Relaxed point defects in Ca4Au2Be3N4 (Amm2)

Each is one defect in a periodic cell, named by the atoms that it adds and removes. Nearby atoms may have rearranged, and its site needn't be the most stable one. Unless it was free, the lattice is the bulk crystal's, which may come from another functional.

One N vacancy (Au8Be12Ca16N15), relaxed in r2SCAN:
51
Lattice="-6.8355 0 7.7005 6.8355 0 7.7005 6.8355 7.9298 0" pbc="T T T"
Ca 1.738 2.148 2.007
Ca 5.118 5.742 2.073
N 0.044 1.445 3.648
Be -0.008 3.011 3.705
Be 6.87 4.899 3.723
N 6.808 6.466 3.67
Au 3.414 3.932 3.997
Au 10.263 7.927 4.004
Au 3.36 7.883 4.432
Be 6.839 7.927 4.413
N -0.052 3.915 5.04
N 6.868 4.008 5.059
Ca -1.464 2.131 5.788
Ca 1.494 2.181 5.774
Ca 5.338 5.696 5.8
Ca 8.304 5.857 5.759
Ca 5.437 2.12 5.887
Ca 1.369 5.751 5.927
N 0.044 0.007 6.155
Be 7.289 0.941 7.379
Be -0.517 6.932 7.439
Au -3.796 0.2 7.482
Be 0.043 0.938 7.568
Be 6.824 6.993 7.563
N 0.043 2.495 7.69
Au 10.255 4.054 7.692
N 6.819 5.434 7.683
Au 10.596 7.647 7.73
N 7.038 2.365 7.824
N -0.187 5.532 7.875
Au 3.42 3.95 8.058
Be -0.077 3.941 8.418
Be 6.938 3.972 8.385
N 6.834 7.927 8.875
Ca 5.357 1.854 9.596
Ca 1.5 6.094 9.61
Ca 5.394 6.098 9.623
Ca -1.458 1.682 9.668
Ca 1.456 1.821 9.651
Ca 8.312 6.232 9.661
N -0.095 3.904 10.085
N 6.957 3.997 10.058
Au 3.419 3.985 11.087
Be 6.936 4.884 11.449
Be -0.083 3.026 11.473
N 0.017 1.482 11.622
N 6.849 6.432 11.598
Be 6.839 7.919 12.209
Ca 5.186 5.578 13.249
Ca 1.665 2.461 13.323
N 6.728 7.895 13.989
